Relaxed structures from a DFT study of these cases:
- dicarbonyl(methylcyclopentadienyl)(nitrosyl)molybdenum adsorbed on Si(100)-(2×1), with one H on each dimer atom
- the reaction Mo(MeCp)(CO)2(NO) → Mo(MeCp)(CO)(NO)* + CO (Mo(MeCp)(CO)2(NO) = dicarbonyl(methylcyclopentadienyl)(nitrosyl)molybdenum) on Si(100)-(2×1), with one H on each dimer atom
- the reaction Si-H* + Mo(MeCp)(CO)2(NO) → Si-Mo(CO)2(NO)* + MeCpH (Mo(MeCp)(CO)2(NO) = dicarbonyl(methylcyclopentadienyl)(nitrosyl)molybdenum) on Si(100)-(2×1), with one H on each dimer atom
- the reaction Mo(MeCp)(CO)2(NO) → MoC8H7NO3* (in which the surface's Si-Si bond parts; Mo(MeCp)(CO)2(NO) = dicarbonyl(methylcyclopentadienyl)(nitrosyl)molybdenum) on Si(100)-(2×1), with one H on each dimer atom
- the reaction Mo(MeCp)(CO)2(NO) → Mo(CO)2(NO)* + MeCp* (opening one of the surface's Si-Si bonds; Mo(MeCp)(CO)2(NO) = dicarbonyl(methylcyclopentadienyl)(nitrosyl)molybdenum) on Si(100)-(2×1), with one H on each dimer atom

They can include metastable forms and reference structures, such as a clean host or a free molecule. Learned potentials proposed many of the starting structures, and made any amorphous part.

A slab (C8H31MoNO3Si56), relaxed in r2SCAN+rVV10 with the first 32 atoms held:
100
Lattice="10.8715 0 0 0 10.8715 0 0 0 32.5" pbc="T T F"
H 0.806 0.806 6.006
H 6.239 0.804 6
H 1.912 1.912 6.006
H 7.35 1.914 6
H 3.524 3.524 6.006
H 8.957 3.522 6
H 4.63 4.63 6.006
H 10.068 4.632 6
H 0.804 6.239 6
H 6.242 6.242 6.006
H 7.348 7.348 6.006
H 1.914 7.35 6
H 3.522 8.957 6
H 8.959 8.959 6.006
H 4.632 10.068 6
H 10.066 10.066 6.006
Si 0 0 6.928
Si 5.436 0 6.928
Si 2.718 2.718 6.928
Si 8.154 2.718 6.928
Si 0 5.436 6.928
Si 5.436 5.436 6.928
Si 2.718 8.154 6.928
Si 8.154 8.154 6.928
Si 4.077 1.359 8.287
Si 9.513 1.359 8.287
Si 1.359 4.077 8.287
Si 6.795 4.077 8.287
Si 4.077 6.795 8.287
Si 9.513 6.795 8.287
Si 1.359 9.513 8.287
Si 6.795 9.513 8.287
Si 8.13 0.023 9.644
Si 5.457 2.695 9.644
Si 10.849 2.742 9.643
Si 8.178 5.413 9.642
Si 2.695 5.46 9.645
Si 0.024 8.13 9.644
Si 5.412 8.177 9.644
Si 2.742 10.848 9.643
Si 1.359 1.359 10.915
Si 4.078 4.078 10.92
Si 6.797 6.795 10.915
Si 9.513 9.511 10.917
Si 6.791 1.357 11.084
Si 9.514 4.079 11.082
Si 1.363 6.799 11.087
Si 4.074 9.51 11.086
Si 2.717 2.716 12.233
Si 5.439 5.439 12.233
Si 8.152 8.154 12.233
Si 0.003 10.868 12.23
Si 8.152 2.719 12.477
Si 0.002 5.441 12.483
Si 2.718 8.156 12.497
Si 5.431 10.867 12.486
Si 9.584 1.281 13.709
Si 3.996 1.432 13.726
Si 1.435 4.004 13.723
Si 6.723 4.153 13.721
Si 4.161 6.72 13.73
Si 9.438 6.874 13.725
Si 6.866 9.431 13.727
Si 1.282 9.596 13.736
Si 0.495 2.212 14.929
Si 4.937 3.217 14.937
Si 3.241 4.919 14.927
Si 7.653 5.939 14.944
Si 10.355 8.672 14.94
Si 8.653 10.371 14.936
Si 2.203 0.518 14.953
Si 5.95 7.639 14.956
H 0.091 2.581 16.319
H 5.306 2.846 16.336
H 2.879 5.282 16.329
H 8.039 5.555 16.336
O 2.694 8.208 16.304
H 10.711 8.304 16.343
H 8.28 10.753 16.331
H 2.571 0.175 16.358
H 5.592 8.011 16.356
H 0.253 5.048 16.937
N 2.395 7.704 17.323
H 2.349 3.347 17.673
C 0.31 5.267 17.994
H 9.759 6.978 18.225
C 1.946 3.354 18.685
C 10.458 6.289 18.674
H 1.338 2.453 18.804
Mo 1.911 6.811 18.821
C 1.116 4.571 18.936
C 3.767 6.195 19.087
O 4.83 5.771 19.212
H 2.778 3.289 19.386
C 10.822 6.237 20.041
C 2.251 8.384 19.977
C 0.891 5.187 20.209
O 2.408 9.301 20.653
H 10.449 6.886 20.819
H 1.343 4.879 21.141

A slab (C8H31MoNO3Si56), relaxed in r2SCAN+rVV10 with the first 32 atoms held:
100
Lattice="10.8715 0 0 0 10.8715 0 0 0 32.5" pbc="T T F"
H 0.806 0.806 6.006
H 6.239 0.804 6
H 1.912 1.912 6.006
H 7.35 1.914 6
H 3.524 3.524 6.006
H 8.957 3.522 6
H 4.63 4.63 6.006
H 10.068 4.632 6
H 0.804 6.239 6
H 6.242 6.242 6.006
H 7.348 7.348 6.006
H 1.914 7.35 6
H 3.522 8.957 6
H 8.959 8.959 6.006
H 4.632 10.068 6
H 10.066 10.066 6.006
Si 0 0 6.928
Si 5.436 0 6.928
Si 2.718 2.718 6.928
Si 8.154 2.718 6.928
Si 0 5.436 6.928
Si 5.436 5.436 6.928
Si 2.718 8.154 6.928
Si 8.154 8.154 6.928
Si 4.077 1.359 8.287
Si 9.513 1.359 8.287
Si 1.359 4.077 8.287
Si 6.795 4.077 8.287
Si 4.077 6.795 8.287
Si 9.513 6.795 8.287
Si 1.359 9.513 8.287
Si 6.795 9.513 8.287
Si 8.131 0.026 9.643
Si 5.462 2.695 9.644
Si 10.852 2.739 9.643
Si 8.169 5.415 9.645
Si 2.696 5.462 9.644
Si 0.024 8.132 9.643
Si 5.416 8.166 9.645
Si 2.738 10.853 9.643
Si 1.363 1.364 10.927
Si 4.08 4.08 10.915
Si 6.786 6.783 10.939
Si 9.516 9.519 10.916
Si 6.797 1.361 11.087
Si 9.508 4.075 11.072
Si 1.36 6.797 11.084
Si 4.077 9.509 11.067
Si 0.002 0.004 12.24
Si 2.729 2.731 12.236
Si 8.154 8.16 12.227
Si 5.426 5.413 12.267
Si 8.167 2.717 12.487
Si 10.86 5.435 12.468
Si 2.715 8.17 12.477
Si 5.433 10.859 12.466
Si 9.603 1.289 13.739
Si 3.992 1.412 13.698
Si 1.412 3.993 13.705
Si 6.746 4.152 13.749
Si 4.162 6.75 13.724
Si 9.438 6.88 13.713
Si 6.879 9.445 13.72
Si 1.288 9.602 13.735
Si 5.96 7.662 14.949
Si 10.367 8.663 14.939
Si 8.664 10.371 14.947
Si 2.218 0.515 14.966
Si 0.515 2.217 14.971
Si 5.211 2.909 15.028
Si 2.943 5.205 15.005
Si 7.664 5.963 14.956
N 4.05 4.041 15.846
H 5.891 2.111 16.077
H 2.185 5.884 16.083
H 2.614 0.115 16.346
H 8.077 5.63 16.346
H 5.588 8.055 16.341
H 10.741 8.272 16.332
H 8.279 10.739 16.341
H 0.115 2.608 16.352
O 3.176 3.259 16.661
H 3.467 7.241 17.514
C 6.323 3.957 17.946
O 7.46 3.718 18.007
Mo 4.408 4.264 18.018
C 3.594 6.54 18.325
H 1.605 5.555 18.467
C 4.734 2.514 18.789
C 2.614 5.666 18.834
H 5.723 6.861 18.909
C 4.796 6.326 19.053
O 4.969 1.504 19.304
C 3.205 4.904 19.882
C 4.561 5.333 20.05
H 2.702 4.169 20.492
H 6.535 4.985 20.811
C 5.497 4.924 21.139
H 5.305 3.9 21.461
H 5.379 5.578 22.007

A slab (C8H31MoNO3Si56), relaxed in r2SCAN+rVV10 with the first 32 atoms held:
100
Lattice="10.8715 0 0 0 10.8715 0 0 0 32.5" pbc="T T F"
H 0.806 0.806 6.006
H 6.239 0.804 6
H 1.912 1.912 6.006
H 7.35 1.914 6
H 3.524 3.524 6.006
H 8.957 3.522 6
H 4.63 4.63 6.006
H 10.068 4.632 6
H 0.804 6.239 6
H 6.242 6.242 6.006
H 7.348 7.348 6.006
H 1.914 7.35 6
H 3.522 8.957 6
H 8.959 8.959 6.006
H 4.632 10.068 6
H 10.066 10.066 6.006
Si 0 0 6.928
Si 5.436 0 6.928
Si 2.718 2.718 6.928
Si 8.154 2.718 6.928
Si 0 5.436 6.928
Si 5.436 5.436 6.928
Si 2.718 8.154 6.928
Si 8.154 8.154 6.928
Si 4.077 1.359 8.287
Si 9.513 1.359 8.287
Si 1.359 4.077 8.287
Si 6.795 4.077 8.287
Si 4.077 6.795 8.287
Si 9.513 6.795 8.287
Si 1.359 9.513 8.287
Si 6.795 9.513 8.287
Si 8.129 0.023 9.643
Si 5.457 2.695 9.644
Si 10.849 2.743 9.643
Si 8.178 5.413 9.643
Si 2.695 5.459 9.645
Si 0.024 8.13 9.644
Si 5.413 8.177 9.644
Si 2.741 10.849 9.644
Si 1.359 1.362 10.916
Si 4.077 4.077 10.92
Si 6.796 6.794 10.917
Si 9.511 9.511 10.915
Si 6.792 1.358 11.084
Si 9.515 4.08 11.085
Si 1.362 6.798 11.086
Si 4.073 9.509 11.084
Si -0.001 0.001 12.225
Si 2.717 2.719 12.237
Si 5.437 5.437 12.233
Si 8.154 8.154 12.234
Si 8.152 2.721 12.479
Si 0.003 5.44 12.488
Si 2.718 8.153 12.493
Si 5.431 10.869 12.483
Si 9.585 1.284 13.712
Si 3.998 1.432 13.727
Si 1.437 4.005 13.732
Si 6.721 4.153 13.722
Si 4.158 6.715 13.732
Si 9.437 6.873 13.73
Si 6.865 9.433 13.723
Si 1.279 9.597 13.722
Si 2.204 0.511 14.946
Si 0.501 2.208 14.932
Si 4.937 3.216 14.942
Si 3.24 4.918 14.944
Si 7.648 5.941 14.945
Si 5.947 7.643 14.95
Si 10.355 8.679 14.935
Si 8.65 10.373 14.934
O 2.724 8.173 16.044
H 2.568 0.154 16.35
H 0.107 2.564 16.329
H 5.315 2.84 16.338
H 2.881 5.28 16.349
H 8.022 5.561 16.341
H 5.591 8.024 16.349
H 10.722 8.324 16.339
H 8.278 10.752 16.331
H 10.862 5.978 16.974
N 2.727 7.928 17.194
H 0.804 4.527 17.572
C 0.135 5.341 17.849
H 10.035 4.906 18.099
O 5.354 5.941 18.792
C 4.373 6.538 18.851
Mo 2.635 7.482 18.942
H 10.482 8.069 18.87
C 0.671 6.108 19.011
C 0.299 7.43 19.403
C 3.567 9.139 19.499
O 4.072 10.113 19.842
H 2.057 4.656 19.97
C 1.594 5.632 19.979
C 0.976 7.752 20.607
C 1.779 6.639 20.974
H 0.889 8.68 21.151
H 2.402 6.562 21.851

A slab (C8H31MoNO3Si56), relaxed in r2SCAN+rVV10 with the first 32 atoms held:
100
Lattice="10.8715 0 0 0 10.8715 0 0 0 32.5" pbc="T T F"
H 0.806 0.806 6.006
H 6.239 0.804 6
H 1.912 1.912 6.006
H 7.35 1.914 6
H 3.524 3.524 6.006
H 8.957 3.522 6
H 4.63 4.63 6.006
H 10.068 4.632 6
H 0.804 6.239 6
H 6.242 6.242 6.006
H 7.348 7.348 6.006
H 1.914 7.35 6
H 3.522 8.957 6
H 8.959 8.959 6.006
H 4.632 10.068 6
H 10.066 10.066 6.006
Si 0 0 6.928
Si 5.436 0 6.928
Si 2.718 2.718 6.928
Si 8.154 2.718 6.928
Si 0 5.436 6.928
Si 5.436 5.436 6.928
Si 2.718 8.154 6.928
Si 8.154 8.154 6.928
Si 4.077 1.359 8.287
Si 9.513 1.359 8.287
Si 1.359 4.077 8.287
Si 6.795 4.077 8.287
Si 4.077 6.795 8.287
Si 9.513 6.795 8.287
Si 1.359 9.513 8.287
Si 6.795 9.513 8.287
Si 8.131 0.026 9.643
Si 5.462 2.694 9.644
Si 10.852 2.739 9.643
Si 8.169 5.415 9.645
Si 2.695 5.462 9.643
Si 0.023 8.133 9.644
Si 5.416 8.166 9.645
Si 2.739 10.853 9.643
Si 1.363 1.364 10.927
Si 4.08 4.079 10.914
Si 6.786 6.784 10.939
Si 9.515 9.518 10.917
Si 6.797 1.36 11.087
Si 9.508 4.075 11.072
Si 1.36 6.797 11.084
Si 4.077 9.508 11.068
Si 0.002 0.003 12.24
Si 2.73 2.731 12.236
Si 8.153 8.16 12.228
Si 5.426 5.412 12.265
Si 8.166 2.716 12.486
Si 10.859 5.435 12.467
Si 2.715 8.169 12.478
Si 5.433 10.858 12.468
Si 9.602 1.288 13.738
Si 3.993 1.412 13.699
Si 1.411 3.992 13.704
Si 6.746 4.153 13.747
Si 4.163 6.748 13.723
Si 9.438 6.88 13.713
Si 6.878 9.444 13.723
Si 1.289 9.602 13.736
Si 10.367 8.662 14.939
Si 8.664 10.37 14.948
Si 2.218 0.516 14.966
Si 0.515 2.216 14.969
Si 5.212 2.911 15.029
Si 2.942 5.204 15.004
Si 7.665 5.961 14.955
Si 5.959 7.659 14.952
N 4.044 4.037 15.846
H 5.896 2.117 16.077
H 2.18 5.889 16.076
H 2.612 0.116 16.347
H 0.113 2.608 16.35
H 8.076 5.623 16.344
H 5.582 8.044 16.346
H 10.741 8.271 16.332
H 8.281 10.739 16.342
O 3.165 3.238 16.639
H 3.385 7.19 17.586
O 7.429 3.724 18.033
C 6.29 3.948 17.978
Mo 4.365 4.221 18.035
H 1.518 5.439 18.405
C 3.492 6.466 18.379
C 4.696 2.458 18.768
C 2.509 5.555 18.818
H 5.586 6.807 19.061
C 4.665 6.254 19.15
O 4.918 1.436 19.266
C 3.051 4.766 19.877
H 1.565 3.236 20.112
C 4.39 5.222 20.092
C 2.304 3.773 20.707
H 5.06 4.862 20.858
H 2.98 3.043 21.151
H 1.777 4.281 21.518

A slab (C8H31MoNO3Si56), relaxed in r2SCAN+rVV10 with the first 32 atoms held:
100
Lattice="10.8715 0 0 0 10.8715 0 0 0 32.5" pbc="T T F"
H 0.806 0.806 6.006
H 6.239 0.804 6
H 1.912 1.912 6.006
H 7.35 1.914 6
H 3.524 3.524 6.006
H 8.957 3.522 6
H 4.63 4.63 6.006
H 10.068 4.632 6
H 0.804 6.239 6
H 6.242 6.242 6.006
H 7.348 7.348 6.006
H 1.914 7.35 6
H 3.522 8.957 6
H 8.959 8.959 6.006
H 4.632 10.068 6
H 10.066 10.066 6.006
Si 0 0 6.928
Si 5.436 0 6.928
Si 2.718 2.718 6.928
Si 8.154 2.718 6.928
Si 0 5.436 6.928
Si 5.436 5.436 6.928
Si 2.718 8.154 6.928
Si 8.154 8.154 6.928
Si 4.077 1.359 8.287
Si 9.513 1.359 8.287
Si 1.359 4.077 8.287
Si 6.795 4.077 8.287
Si 4.077 6.795 8.287
Si 9.513 6.795 8.287
Si 1.359 9.513 8.287
Si 6.795 9.513 8.287
Si 8.129 0.023 9.643
Si 5.457 2.695 9.644
Si 10.849 2.743 9.643
Si 8.178 5.413 9.643
Si 2.695 5.459 9.645
Si 0.024 8.13 9.644
Si 5.413 8.177 9.644
Si 2.741 10.849 9.644
Si 1.36 1.363 10.916
Si 4.077 4.077 10.92
Si 6.796 6.794 10.917
Si 9.512 9.512 10.915
Si 6.792 1.358 11.084
Si 9.515 4.08 11.085
Si 1.362 6.797 11.086
Si 4.073 9.509 11.084
Si 0 0.001 12.226
Si 2.716 2.72 12.238
Si 5.437 5.437 12.232
Si 8.154 8.154 12.234
Si 8.153 2.721 12.479
Si 0.004 5.44 12.489
Si 2.718 8.153 12.493
Si 5.431 10.869 12.483
Si 9.585 1.284 13.712
Si 3.998 1.432 13.727
Si 1.437 4.005 13.735
Si 6.721 4.153 13.722
Si 4.158 6.715 13.73
Si 9.437 6.873 13.73
Si 6.864 9.434 13.723
Si 1.279 9.597 13.723
Si 2.205 0.51 14.947
Si 0.501 2.207 14.933
Si 4.938 3.216 14.941
Si 3.242 4.919 14.945
Si 7.647 5.942 14.945
Si 5.946 7.643 14.949
Si 10.354 8.68 14.934
Si 8.649 10.374 14.934
O 2.711 8.165 16.033
H 2.569 0.153 16.35
H 0.106 2.561 16.33
H 5.317 2.84 16.336
H 8.02 5.562 16.341
H 5.588 8.023 16.347
H 10.719 8.324 16.339
H 8.277 10.753 16.33
H 2.891 5.283 16.352
H 10.856 5.952 16.944
N 2.686 7.946 17.188
H 0.846 4.533 17.551
C 0.144 5.32 17.821
H 10.058 4.849 18.061
H 10.381 8.027 18.833
O 5.355 6.149 18.944
C 4.342 6.693 18.945
Mo 2.555 7.545 18.945
C 0.639 6.106 18.988
C 0.214 7.413 19.375
C 3.377 9.264 19.482
O 3.815 10.274 19.815
H 2.061 4.702 19.968
C 1.565 5.662 19.969
C 0.862 7.758 20.588
C 1.699 6.675 20.966
H 0.736 8.682 21.131
H 2.313 6.621 21.852

A slab (C8H31MoNO3Si56), relaxed in r2SCAN+rVV10 with the first 32 atoms held:
100
Lattice="10.8715 0 0 0 10.8715 0 0 0 32.5" pbc="T T F"
H 0.806 0.806 6.006
H 6.239 0.804 6
H 1.912 1.912 6.006
H 7.35 1.914 6
H 3.524 3.524 6.006
H 8.957 3.522 6
H 4.63 4.63 6.006
H 10.068 4.632 6
H 0.804 6.239 6
H 6.242 6.242 6.006
H 7.348 7.348 6.006
H 1.914 7.35 6
H 3.522 8.957 6
H 8.959 8.959 6.006
H 4.632 10.068 6
H 10.066 10.066 6.006
Si 0 0 6.928
Si 5.436 0 6.928
Si 2.718 2.718 6.928
Si 8.154 2.718 6.928
Si 0 5.436 6.928
Si 5.436 5.436 6.928
Si 2.718 8.154 6.928
Si 8.154 8.154 6.928
Si 4.077 1.359 8.287
Si 9.513 1.359 8.287
Si 1.359 4.077 8.287
Si 6.795 4.077 8.287
Si 4.077 6.795 8.287
Si 9.513 6.795 8.287
Si 1.359 9.513 8.287
Si 6.795 9.513 8.287
Si 8.13 0.023 9.642
Si 5.46 2.694 9.643
Si 10.849 2.741 9.645
Si 8.178 5.412 9.644
Si 2.695 5.46 9.642
Si 0.024 8.131 9.644
Si 5.413 8.177 9.644
Si 2.74 10.849 9.645
Si 1.359 1.359 10.922
Si 4.077 4.078 10.913
Si 6.795 6.794 10.917
Si 9.511 9.513 10.916
Si 6.796 1.357 11.083
Si 9.514 4.076 11.086
Si 1.36 6.795 11.083
Si 4.076 9.512 11.086
Si 10.867 0 12.235
Si 2.719 2.723 12.232
Si 5.436 5.433 12.23
Si 8.154 8.153 12.232
Si 8.154 2.714 12.485
Si 0.004 5.436 12.485
Si 2.717 8.152 12.487
Si 5.437 10.87 12.485
Si 9.587 1.281 13.732
Si 4.004 1.441 13.72
Si 1.437 4.002 13.729
Si 6.717 4.148 13.721
Si 4.152 6.712 13.726
Si 9.442 6.874 13.723
Si 6.873 9.435 13.725
Si 1.277 9.587 13.725
Si 2.204 0.518 14.922
Si 0.504 2.217 14.949
Si 7.655 5.933 14.934
Si 5.953 7.632 14.933
Si 4.932 3.224 14.951
Si 3.227 4.926 14.954
Si 10.362 8.66 14.954
Si 8.656 10.364 14.951
H 2.582 0.146 16.316
H 0.141 2.596 16.346
H 5.325 2.842 16.339
H 2.85 5.315 16.346
H 8.028 5.56 16.332
H 5.585 7.98 16.337
H 10.749 8.261 16.341
H 8.247 10.749 16.331
H 4.995 10.783 16.811
H 3.197 8.693 17.07
H 6.292 9.968 17.682
C 5.378 10.553 17.807
O 10.531 10.807 17.82
C 3.402 8.884 18.113
H 5.649 0.618 18.296
O 3.079 2.586 18.337
N 0.658 10.75 18.435
C 4.385 9.781 18.611
C 2.752 1.553 18.728
H 1.94 7.552 19.156
C 2.736 8.278 19.218
Mo 2.246 10.603 19.295
C 4.316 9.732 20.036
C 3.3 8.802 20.405
H 4.953 10.282 20.713
C 1.512 0.464 20.981
H 3.018 8.536 21.412
O 1.092 0.85 21.979

A slab (C2H23MoNO3Si56), relaxed in r2SCAN+rVV10 with the first 32 atoms held:
86
Lattice="10.8715 0 0 0 10.8715 0 0 0 32.5" pbc="T T F"
H 0.806 0.806 6.006
H 6.239 0.804 6
H 1.912 1.912 6.006
H 7.35 1.914 6
H 3.524 3.524 6.006
H 8.957 3.522 6
H 4.63 4.63 6.006
H 10.068 4.632 6
H 0.804 6.239 6
H 6.242 6.242 6.006
H 7.348 7.348 6.006
H 1.914 7.35 6
H 3.522 8.957 6
H 8.959 8.959 6.006
H 4.632 10.068 6
H 10.066 10.066 6.006
Si 0 0 6.928
Si 5.436 0 6.928
Si 2.718 2.718 6.928
Si 8.154 2.718 6.928
Si 0 5.436 6.928
Si 5.436 5.436 6.928
Si 2.718 8.154 6.928
Si 8.154 8.154 6.928
Si 4.077 1.359 8.287
Si 9.513 1.359 8.287
Si 1.359 4.077 8.287
Si 6.795 4.077 8.287
Si 4.077 6.795 8.287
Si 9.513 6.795 8.287
Si 1.359 9.513 8.287
Si 6.795 9.513 8.287
Si 8.135 0.025 9.642
Si 5.463 2.696 9.644
Si 10.85 2.74 9.641
Si 8.166 5.417 9.645
Si 2.693 5.461 9.641
Si 0.021 8.141 9.646
Si 5.414 8.172 9.643
Si 2.744 10.838 9.647
Si 1.357 1.352 10.915
Si 4.086 4.09 10.914
Si 6.784 6.792 10.932
Si 9.512 9.524 10.93
Si 6.808 1.362 11.081
Si 9.507 4.077 11.07
Si 1.36 6.804 11.076
Si 4.075 9.49 11.09
Si 2.751 2.693 12.206
Si 8.156 8.153 12.233
Si 0.003 0.013 12.256
Si 5.416 5.443 12.263
Si 8.161 2.733 12.489
Si 10.855 5.45 12.453
Si 2.722 8.123 12.509
Si 5.453 10.855 12.455
Si 1.485 4.056 13.642
Si 4.043 1.423 13.692
Si 6.723 4.159 13.726
Si 9.434 6.872 13.734
Si 6.87 9.435 13.716
Si 1.283 9.572 13.727
Si 9.582 1.305 13.763
Si 4.114 6.671 13.798
Si 0.617 2.208 14.836
Si 2.27 0.48 14.901
Si 4.949 3.201 14.928
Si 7.628 5.962 14.941
Si 5.925 7.66 14.944
Si 10.351 8.673 14.947
Si 8.647 10.368 14.952
Si 3.229 4.857 15.058
H 2.603 0.172 16.323
H 0.549 2.609 16.342
H 5.349 2.77 16.3
H 7.967 5.616 16.345
H 5.593 8.05 16.346
H 8.264 10.729 16.348
H 10.691 8.333 16.354
Mo 1.09 4.582 16.491
N 1.303 6.197 17.269
C 10.159 4.334 17.398
O 1.435 7.202 17.847
C 2.064 3.812 17.987
O 9.237 4.202 18.067
O 2.661 3.369 18.862

A slab (C7H31MoNO2Si56), relaxed in r2SCAN+rVV10 with the first 32 atoms held:
98
Lattice="10.8715 0 0 0 10.8715 0 0 0 32.5" pbc="T T F"
H 0.806 0.806 6.006
H 6.239 0.804 6
H 1.912 1.912 6.006
H 7.35 1.914 6
H 3.524 3.524 6.006
H 8.957 3.522 6
H 4.63 4.63 6.006
H 10.068 4.632 6
H 0.804 6.239 6
H 6.242 6.242 6.006
H 7.348 7.348 6.006
H 1.914 7.35 6
H 3.522 8.957 6
H 8.959 8.959 6.006
H 4.632 10.068 6
H 10.066 10.066 6.006
Si 0 0 6.928
Si 5.436 0 6.928
Si 2.718 2.718 6.928
Si 8.154 2.718 6.928
Si 0 5.436 6.928
Si 5.436 5.436 6.928
Si 2.718 8.154 6.928
Si 8.154 8.154 6.928
Si 4.077 1.359 8.287
Si 9.513 1.359 8.287
Si 1.359 4.077 8.287
Si 6.795 4.077 8.287
Si 4.077 6.795 8.287
Si 9.513 6.795 8.287
Si 1.359 9.513 8.287
Si 6.795 9.513 8.287
Si 8.13 0.023 9.643
Si 5.458 2.697 9.64
Si 10.85 2.741 9.648
Si 8.178 5.412 9.644
Si 2.693 5.459 9.643
Si 0.027 8.127 9.64
Si 5.412 8.18 9.645
Si 2.74 10.849 9.645
Si 1.363 1.361 10.925
Si 4.073 4.074 10.914
Si 6.795 6.796 10.916
Si 9.518 9.511 10.909
Si 6.794 1.364 11.08
Si 9.514 4.079 11.089
Si 1.356 6.792 11.086
Si 4.074 9.514 11.088
Si 2.724 2.719 12.245
Si 5.43 5.435 12.224
Si 8.168 8.149 12.224
Si 10.87 10.869 12.23
Si 5.431 0.014 12.481
Si 8.149 2.721 12.485
Si 0.005 5.431 12.497
Si 2.717 8.146 12.487
Si 9.589 1.285 13.719
Si 4.008 1.448 13.748
Si 1.454 4.006 13.738
Si 6.703 4.158 13.717
Si 4.139 6.693 13.723
Si 9.438 6.867 13.736
Si 6.88 9.448 13.691
Si 1.282 9.585 13.722
Si 2.208 0.501 14.942
Si 0.507 2.207 14.939
Si 7.626 5.95 14.93
Si 5.945 7.661 14.887
Si 10.358 8.667 14.942
Si 8.655 10.368 14.934
Si 4.918 3.26 14.96
Si 3.164 4.978 15.05
H 2.217 6.365 15.824
H 2.568 0.097 16.335
H 0.119 2.554 16.337
H 5.368 2.869 16.329
H 7.932 5.594 16.344
H 5.627 8.086 16.281
H 10.724 8.3 16.344
H 8.267 10.74 16.328
H 3.482 8.492 17.023
N 0.499 5.28 17.321
O 10.216 5.076 17.39
Mo 2.247 5.707 17.417
C 2.688 3.783 17.527
O 2.927 2.667 17.676
C 3.273 7.806 17.83
H 5.144 6.592 17.968
C 4.147 6.802 18.323
H 1.21 8.391 18.438
C 2.071 7.754 18.581
C 3.467 6.125 19.377
C 2.183 6.714 19.55
H 3.865 5.311 19.964
H 0.156 6.471 20.209
C 1.172 6.363 20.59
H 1.299 5.337 20.935
H 1.275 7.023 21.456

A slab (C7H31MoNO2Si56), relaxed in r2SCAN+rVV10 with the first 32 atoms held:
98
Lattice="10.8715 0 0 0 10.8715 0 0 0 32.5" pbc="T T F"
H 0.806 0.806 6.006
H 6.239 0.804 6
H 1.912 1.912 6.006
H 7.35 1.914 6
H 3.524 3.524 6.006
H 8.957 3.522 6
H 4.63 4.63 6.006
H 10.068 4.632 6
H 0.804 6.239 6
H 6.242 6.242 6.006
H 7.348 7.348 6.006
H 1.914 7.35 6
H 3.522 8.957 6
H 8.959 8.959 6.006
H 4.632 10.068 6
H 10.066 10.066 6.006
Si 0 0 6.928
Si 5.436 0 6.928
Si 2.718 2.718 6.928
Si 8.154 2.718 6.928
Si 0 5.436 6.928
Si 5.436 5.436 6.928
Si 2.718 8.154 6.928
Si 8.154 8.154 6.928
Si 4.077 1.359 8.287
Si 9.513 1.359 8.287
Si 1.359 4.077 8.287
Si 6.795 4.077 8.287
Si 4.077 6.795 8.287
Si 9.513 6.795 8.287
Si 1.359 9.513 8.287
Si 6.795 9.513 8.287
Si 8.129 0.024 9.642
Si 5.457 2.697 9.64
Si 10.851 2.741 9.647
Si 8.179 5.412 9.645
Si 2.693 5.458 9.644
Si 0.027 8.127 9.64
Si 5.412 8.18 9.644
Si 2.74 10.851 9.647
Si 1.364 1.365 10.928
Si 4.072 4.073 10.916
Si 6.794 6.795 10.914
Si 9.518 9.511 10.906
Si 6.793 1.365 11.079
Si 9.516 4.077 11.09
Si 1.356 6.79 11.086
Si 4.074 9.514 11.087
Si 5.43 5.434 12.222
Si 8.167 8.149 12.22
Si 10.87 10.869 12.227
Si 2.723 2.725 12.254
Si 5.431 0.014 12.48
Si 8.15 2.72 12.484
Si 0.007 5.429 12.499
Si 2.718 8.144 12.484
Si 9.588 1.282 13.717
Si 6.706 4.157 13.716
Si 4.14 6.69 13.72
Si 9.434 6.865 13.73
Si 6.883 9.449 13.686
Si 1.28 9.583 13.716
Si 4.006 1.445 13.751
Si 1.455 4.012 13.755
Si 2.204 0.496 14.941
Si 0.501 2.205 14.941
Si 7.624 5.952 14.93
Si 5.942 7.665 14.881
Si 10.36 8.66 14.936
Si 8.659 10.364 14.933
Si 4.925 3.255 14.96
Si 3.181 4.976 15.063
H 2.385 6.388 15.923
H 2.565 0.077 16.329
H 0.102 2.557 16.336
H 5.371 2.868 16.332
H 7.93 5.591 16.342
H 5.617 8.101 16.269
H 10.731 8.279 16.331
H 8.269 10.736 16.327
H 3.593 8.472 17.298
O 10.28 5.296 17.385
N 0.577 5.404 17.353
C 2.645 3.704 17.503
Mo 2.357 5.655 17.485
O 2.83 2.572 17.608
H 5.312 6.456 17.823
C 3.452 7.69 18.029
H 1.135 9.172 18.127
C 4.361 6.625 18.303
C 2.335 7.576 18.897
C 1.2 8.538 19.01
H 0.245 8.028 19.137
C 3.793 5.837 19.336
C 2.543 6.411 19.697
H 4.234 4.954 19.772
H 1.348 9.188 19.878
H 1.872 6.045 20.459
